Relaxed crystal structures

Mg2AlO2(BO3) (Pbam), no spin, relaxed in r2SCAN:
{"group": "Pbam", "cell": {"a": 9.094, "b": 12.115, "c": 2.943}, "sites": [["Mg", "4g", 0.2332, 0.3853, 0], ["Mg", "4h", 0.0022, 0.7785, 0.5], ["Al", "2a", 0, 0, 0], ["Al", "2d", 0, 0.5, 0.5], ["B", "4g", 0.2228, 0.6395, 0], ["O", "4g", 0.1252, 0.1337, 0], ["O", "4g", 0.1384, 0.5431, 0], ["O", "4g", 0.155, 0.7395, 0], ["O", "4h", 0.0898, 0.3668, 0.5], ["O", "4h", 0.1055, 0.9318, 0.5]]}
